Relaxed structures: Fm-3m PbF2(110) on P63/mmc AgAlO2(10-10)

3 cells of PbF2(110) on 2 of AgAlO2(10-10), with [001] along [1-210]; the film is strained by −2.2% and −2.6% in the plane and +2.7% along its normal. The learned potential PET-MAD placed the film on the substrate, for up to three pairs of terminations. DFT then relaxed up to 6 Å on each side of the interface, with the rest of the substrate held and the rest of the film rigid, and the same atoms of each slab alone.

The interface (32 Ag, 32 Al, 54 F, 64 O and 27 Pb atoms), relaxed in r2SCAN+rVV10:
209
Lattice="5.7384 0 0 0 12.2236 0 0 0 51.84" pbc="T T F"
Ag 0.002 3.053 6.719
Ag 2.872 3.053 6.719
O 2.868 0.948 6.9
O 5.737 0.948 6.9
O 2.867 5.158 6.9
O 5.737 5.158 6.9
Al 1.434 0.211 7.737
Al 4.303 0.211 7.737
Al 1.434 5.895 7.736
Al 4.303 5.895 7.736
O 2.868 7.041 8.438
O 5.737 7.041 8.438
Ag 0.001 9.167 8.44
Ag 2.87 9.167 8.44
O 2.868 11.29 8.44
O 5.737 11.29 8.44
Ag 1.435 3.055 9.316
Ag 4.304 3.055 9.316
O 1.435 0.957 9.425
O 4.304 0.957 9.425
O 1.434 5.152 9.425
O 4.303 5.152 9.425
Al 0 6.134 10.189
Al 2.869 6.134 10.189
Al 0 12.2 10.189
Al 2.869 12.2 10.189
O 1.435 7.079 11.005
O 4.304 7.079 11.005
Ag 1.436 9.167 10.976
Ag 4.305 9.167 10.976
O 1.434 11.254 11.005
O 4.303 11.254 11.005
O 0 0.942 11.846
O 2.869 0.942 11.846
Ag 0.001 3.056 11.822
Ag 2.87 3.056 11.822
O 0 5.169 11.846
O 2.869 5.169 11.846
Al 1.435 0 12.667
Al 4.304 0 12.667
Al 1.435 6.112 12.667
Al 4.304 6.112 12.667
O 0 7.065 13.496
O 2.869 7.065 13.496
Ag 0 9.168 13.496
Ag 2.869 9.168 13.496
O 0 11.27 13.496
O 2.869 11.27 13.496
O 1.435 0.954 14.324
O 4.304 0.954 14.324
Ag 1.435 3.056 14.324
Ag 4.304 3.056 14.324
O 1.435 5.158 14.324
O 4.304 5.158 14.324
Al 0 0 15.152
Al 2.869 0 15.152
Al 0 6.112 15.152
Al 2.869 6.112 15.152
O 1.435 7.065 15.98
O 4.304 7.065 15.98
Ag 1.435 9.168 15.98
Ag 4.304 9.168 15.98
O 1.435 11.27 15.98
O 4.304 11.27 15.98
O 0 0.954 16.809
O 2.869 0.954 16.809
Ag 0 3.056 16.809
Ag 2.869 3.056 16.809
O 0 5.158 16.809
O 2.869 5.158 16.809
Al 1.435 0 17.637
Al 4.304 0 17.637
Al 1.435 6.112 17.637
Al 4.304 6.112 17.637
O 0 7.065 18.465
O 2.869 7.065 18.465
Ag 0 9.168 18.465
Ag 2.869 9.168 18.465
O 0 11.27 18.465
O 2.869 11.27 18.465
O 1.435 0.954 19.294
O 4.304 0.954 19.294
Ag 1.435 3.056 19.294
Ag 4.304 3.056 19.294
O 1.435 5.158 19.294
O 4.304 5.158 19.294
Al 0 0 20.122
Al 2.869 0 20.122
Al 0 6.112 20.122
Al 2.869 6.112 20.122
O 1.42 7.06 20.948
O 4.3 7.06 20.95
Ag 1.435 9.168 20.931
Ag 4.304 9.168 20.948
O 1.449 11.275 20.947
O 4.308 11.275 20.95
O 0.017 0.956 21.787
O 2.887 0.973 21.784
Ag 0.002 3.047 21.813
Ag 2.868 3.064 21.813
O 5.721 5.139 21.784
O 2.853 5.156 21.787
Al 1.469 0.018 22.601
Al 4.321 0.017 22.612
Al 1.401 6.093 22.602
Al 4.288 6.094 22.612
O 5.706 7.017 23.445
O 2.839 7.1 23.366
Ag 0.028 9.117 23.402
Ag 2.842 9.219 23.402
O 0.032 11.235 23.365
O 2.902 11.318 23.445
O 1.437 0.966 24.305
O 4.383 0.953 24.323
O 1.434 5.146 24.306
O 4.225 5.158 24.323
Ag 1.435 3.056 24.369
Ag 4.304 3.055 24.353
Al 2.787 6.293 25.006
Al 0.084 12.042 25.005
Al 2.885 0.033 25.171
Al 5.724 6.078 25.169
Ag 4.304 9.167 25.753
O 1.395 7.043 25.9
O 4.226 7.043 25.885
O 1.474 11.29 25.899
O 4.385 11.29 25.882
Ag 1.435 9.167 25.992
F 2.96 1.194 26.629
F 5.651 4.912 26.628
Pb 4.308 3.067 27.754
F 5.544 0.989 28.101
F 3.082 5.147 28.101
Pb 4.494 7.077 28.149
Pb 4.145 11.274 28.147
F 2.98 8.882 28.215
F 5.655 9.464 28.227
F 5.642 3.181 29.818
F 2.993 2.958 29.859
Pb 1.306 1.042 30.09
Pb 1.592 5.091 30.095
Pb 1.454 9.185 30.128
F 2.98 7.053 30.248
F 5.662 11.308 30.243
F 0.209 7.097 30.446
F 2.7 11.283 30.443
F 0.101 1.15 32.136
F 2.795 5.015 32.148
Pb 4.318 3.087 32.209
F 2.826 1.137 32.291
F 0.09 5.028 32.281
Pb 4.37 7.149 32.306
F 0.014 9.211 32.318
F 2.895 9.166 32.322
Pb 4.274 11.228 32.304
Pb 1.454 1.038 34.421
F 2.919 3.077 34.421
F 5.725 3.076 34.418
Pb 1.454 5.113 34.421
F 2.919 7.152 34.421
F 5.725 7.15 34.418
Pb 1.454 9.187 34.421
F 2.919 11.226 34.421
F 5.725 11.225 34.418
F 0.05 1.04 36.562
F 2.856 1.038 36.559
Pb 4.323 3.075 36.561
F 0.05 5.114 36.562
F 2.856 5.113 36.559
Pb 4.323 7.15 36.561
F 0.05 9.189 36.562
F 2.856 9.187 36.559
Pb 4.323 11.225 36.561
Pb 1.454 1.038 38.701
F 2.919 3.077 38.702
F 5.725 3.076 38.699
Pb 1.454 5.113 38.701
F 2.919 7.152 38.702
F 5.725 7.15 38.699
Pb 1.454 9.187 38.701
F 2.919 11.226 38.702
F 5.725 11.225 38.699
F 0.038 1.051 40.815
F 2.874 1.052 40.819
Pb 4.324 3.088 40.816
F 0.038 5.125 40.815
F 2.874 5.127 40.819
Pb 4.324 7.163 40.816
F 0.038 9.2 40.815
F 2.874 9.201 40.819
Pb 4.324 11.237 40.816
Pb 1.453 1.036 43.093
F 2.977 3.076 43.101
F 5.669 3.073 43.101
Pb 1.453 5.11 43.093
F 5.669 7.148 43.101
F 2.977 7.15 43.101
Pb 1.453 9.185 43.093
F 2.977 11.225 43.101
F 5.669 11.223 43.101
F 2.931 1.041 44.988
F 5.726 1.039 44.995
F 2.931 5.115 44.988
F 5.726 5.114 44.995
F 2.931 9.19 44.988
F 5.726 9.188 44.995
Pb 4.323 3.065 45.06
Pb 4.323 7.14 45.06
Pb 4.323 11.214 45.06

The strained slab of Fm-3m PbF2(110) alone (54 F and 27 Pb atoms), relaxed in r2SCAN+rVV10:
81
Lattice="5.7384 0 0 0 12.2236 0 0 0 30.24" pbc="T T F"
Pb 4.324 7.145 6.65
Pb 4.323 11.219 6.649
F 2.93 1.036 6.728
F 5.718 1.036 6.725
Pb 4.324 3.071 6.651
F 2.931 5.112 6.726
F 5.721 5.111 6.725
F 2.93 9.186 6.724
F 5.719 9.185 6.724
Pb 1.453 1.034 8.608
F 2.978 3.073 8.59
F 5.668 3.073 8.59
Pb 1.455 5.111 8.607
F 2.979 7.147 8.59
F 5.668 7.149 8.59
Pb 1.454 9.184 8.606
F 2.978 11.22 8.588
F 5.667 11.22 8.588
F 0.033 1.036 10.876
F 2.873 1.036 10.877
Pb 4.323 3.073 10.874
F 0.034 5.111 10.875
F 2.874 5.111 10.877
Pb 4.323 7.148 10.875
F 0.034 9.186 10.875
F 2.873 9.186 10.877
Pb 4.322 11.222 10.873
Pb 1.454 1.036 12.978
F 2.919 3.075 12.979
F 5.726 3.074 12.976
Pb 1.454 5.111 12.978
F 2.919 7.15 12.979
F 5.726 7.148 12.976
Pb 1.454 9.185 12.978
F 2.919 11.224 12.979
F 5.726 11.223 12.976
F 0.05 1.038 15.119
F 2.856 1.036 15.116
Pb 4.323 3.073 15.118
F 0.05 5.112 15.119
F 2.856 5.111 15.116
Pb 4.323 7.148 15.118
F 0.05 9.187 15.119
F 2.856 9.185 15.116
Pb 4.323 11.223 15.118
Pb 1.454 1.036 17.259
F 2.919 3.075 17.259
F 5.726 3.074 17.256
Pb 1.454 5.111 17.259
F 2.919 7.15 17.259
F 5.726 7.148 17.256
Pb 1.454 9.185 17.259
F 2.919 11.224 17.259
F 5.726 11.223 17.256
F 0.038 1.049 19.372
F 2.875 1.05 19.377
Pb 4.324 3.086 19.373
F 0.038 5.123 19.372
F 2.875 5.125 19.377
Pb 4.324 7.161 19.373
F 0.038 9.198 19.372
F 2.875 9.199 19.377
Pb 4.324 11.235 19.373
Pb 1.453 1.034 21.651
F 2.978 3.074 21.658
F 5.669 3.071 21.658
Pb 1.453 5.108 21.651
F 2.978 7.148 21.658
F 5.669 7.146 21.658
Pb 1.453 9.183 21.651
F 2.978 11.223 21.658
F 5.669 11.221 21.658
F 2.931 1.039 23.546
F 2.931 5.114 23.546
F 2.931 9.188 23.546
F 5.726 1.038 23.552
Pb 4.323 3.063 23.617
F 5.726 5.112 23.552
Pb 4.323 7.138 23.617
F 5.726 9.187 23.552
Pb 4.323 11.212 23.617
